Relaxed surfaces of CoGeSn2 (Cmce)

Miller indices refer to the conventional cell with roughly a = 16.7 Å, b = 6.1 Å, c = 6.1 Å. A slab's termination, or an adsorbate's site, needn't be the most stable one. Unless it was free, the lattice is the bulk crystal's, which may come from another functional.

A (100) slab (8 Co, 8 Ge and 16 Sn atoms), relaxed in RPBE:
32
Lattice="6.1468 0 0 0 6.1436 0 0 0 28.1528" pbc="T T F"
Sn 1.834 1.238 7.032
Sn 4.908 1.833 7.032
Sn 1.239 4.31 7.032
Sn 4.312 4.905 7.032
Co 0 0 8.712
Co 3.073 3.072 8.712
Ge 4.019 0.945 9.785
Ge 0.945 2.127 9.785
Ge 5.202 4.016 9.785
Ge 2.128 5.199 9.785
Co 0 0 11.123
Co 3.073 3.072 11.123
Sn 1.921 1.155 12.584
Sn 4.995 1.917 12.584
Sn 1.152 4.226 12.584
Sn 4.225 4.989 12.584
Sn 4.995 1.155 15.569
Sn 1.921 1.917 15.569
Sn 4.225 4.226 15.569
Sn 1.152 4.989 15.569
Co 3.073 0 17.03
Co 0 3.072 17.03
Ge 0.945 0.945 18.368
Ge 4.019 2.127 18.368
Ge 2.128 4.016 18.368
Ge 5.202 5.199 18.368
Co 3.073 0 19.441
Co 0 3.072 19.441
Sn 4.908 1.238 21.121
Sn 1.834 1.833 21.121
Sn 4.312 4.31 21.121
Sn 1.239 4.905 21.121

A (100) slab with C added as an adsorbate (1 C, 8 Co, 8 Ge and 16 Sn atoms), relaxed in RPBE with the first 22 atoms held:
33
Lattice="0 6.1436 0 -6.1468 0 0 0 0 28.1528" pbc="T T F"
Sn -4.312 1.238 5.782
Sn -1.239 1.833 5.782
Sn -4.908 4.31 5.782
Sn -1.834 4.905 5.782
Co 0 0 7.462
Co -3.073 3.072 7.462
Ge -2.128 0.945 8.535
Ge -5.202 2.127 8.535
Ge -0.945 4.016 8.535
Ge -4.019 5.199 8.535
Co 0 0 9.873
Co -3.073 3.072 9.873
Sn -4.225 1.155 11.334
Sn -1.152 1.917 11.334
Sn -4.995 4.226 11.334
Sn -1.921 4.989 11.334
Sn -1.152 1.155 14.319
Sn -4.225 1.917 14.319
Sn -1.921 4.226 14.319
Sn -4.995 4.989 14.319
Co -3.073 0 15.78
Co 0 3.072 15.78
Ge -5.192 0.875 17.046
Ge -1 5.157 17.023
Ge -2.165 2.084 17.083
Ge -4.03 3.985 17.182
Co -6.105 2.906 18.107
Co -3.15 6.086 18.303
Sn -0.051 4.861 19.726
C -4.247 5.928 19.769
Sn -1.433 1.692 19.896
Sn -4.366 2.053 19.911
Sn -2.642 5.295 21.205

A (100) slab with C added as an adsorbate (1 C, 8 Co, 8 Ge and 16 Sn atoms), relaxed in RPBE with the first 22 atoms held:
33
Lattice="0 6.1436 0 -6.1468 0 0 0 0 28.1528" pbc="T T F"
Sn -4.312 1.238 5.782
Sn -1.239 1.833 5.782
Sn -4.908 4.31 5.782
Sn -1.834 4.905 5.782
Co 0 0 7.462
Co -3.073 3.072 7.462
Ge -2.128 0.945 8.535
Ge -5.202 2.127 8.535
Ge -0.945 4.016 8.535
Ge -4.019 5.199 8.535
Co 0 0 9.873
Co -3.073 3.072 9.873
Sn -4.225 1.155 11.334
Sn -1.152 1.917 11.334
Sn -4.995 4.226 11.334
Sn -1.921 4.989 11.334
Sn -1.152 1.155 14.319
Sn -4.225 1.917 14.319
Sn -1.921 4.226 14.319
Sn -4.995 4.989 14.319
Co -3.073 0 15.78
Co 0 3.072 15.78
Ge -5.186 0.965 17.119
Ge -2.109 2.111 17.118
Ge -4.038 4.032 17.118
Ge -0.96 5.179 17.119
Co -3.073 0 18.242
Co 0 3.072 18.203
Sn -1.003 1.13 19.908
Sn -4.208 2.066 19.906
Sn -1.939 4.078 19.906
Sn -5.144 5.014 19.908
C -3.073 0 20.075

A (100) slab (8 Co, 8 Ge and 16 Sn atoms), relaxed in RPBE with the first 22 atoms held:
32
Lattice="0 6.1436 0 -6.1468 0 0 0 0 28.1528" pbc="T T F"
Sn -4.312 1.238 5.782
Sn -1.239 1.833 5.782
Sn -4.908 4.31 5.782
Sn -1.834 4.905 5.782
Co 0 0 7.462
Co -3.073 3.072 7.462
Ge -2.128 0.945 8.535
Ge -5.202 2.127 8.535
Ge -0.945 4.016 8.535
Ge -4.019 5.199 8.535
Co 0 0 9.873
Co -3.073 3.072 9.873
Sn -4.225 1.155 11.334
Sn -1.152 1.917 11.334
Sn -4.995 4.226 11.334
Sn -1.921 4.989 11.334
Sn -1.152 1.155 14.319
Sn -4.225 1.917 14.319
Sn -1.921 4.226 14.319
Sn -4.995 4.989 14.319
Co -3.073 0 15.78
Co 0 3.072 15.78
Ge -2.146 2.142 17.101
Ge -4.029 4.025 17.097
Ge -5.215 0.966 17.157
Ge -0.971 5.206 17.164
Co -3.096 0.018 18.198
Co -0.022 3.091 18.195
Sn -1.292 1.292 19.814
Sn -4.896 4.89 19.805
Sn -4.381 1.809 19.99
Sn -1.809 4.375 20.005

A (100) slab with CH3 added as an adsorbate (1 C, 8 Co, 8 Ge, 3 H and 16 Sn atoms), relaxed in RPBE with the first 22 atoms held:
36
Lattice="0 6.1436 0 -6.1468 0 0 0 0 28.1528" pbc="T T F"
Sn -4.312 1.238 5.782
Sn -1.239 1.833 5.782
Sn -4.908 4.31 5.782
Sn -1.834 4.905 5.782
Co 0 0 7.462
Co -3.073 3.072 7.462
Ge -2.128 0.945 8.535
Ge -5.202 2.127 8.535
Ge -0.945 4.016 8.535
Ge -4.019 5.199 8.535
Co 0 0 9.873
Co -3.073 3.072 9.873
Sn -4.225 1.155 11.334
Sn -1.152 1.917 11.334
Sn -4.995 4.226 11.334
Sn -1.921 4.989 11.334
Sn -1.152 1.155 14.319
Sn -4.225 1.917 14.319
Sn -1.921 4.226 14.319
Sn -4.995 4.989 14.319
Co -3.073 0 15.78
Co 0 3.072 15.78
Ge -5.21 0.941 17.067
Ge -2.113 2.142 17.071
Ge -4.007 4.035 17.074
Ge -0.963 5.185 17.107
Co -3.145 0.05 18.221
Co -6.098 3.009 18.226
Sn -1.241 1.201 19.764
Sn -1.869 4.284 19.842
Sn -4.951 4.91 19.773
Sn -4.25 1.896 19.892
C -4.426 1.674 22.122
H -3.95 0.731 22.419
H -5.481 1.676 22.423
H -3.898 2.523 22.571
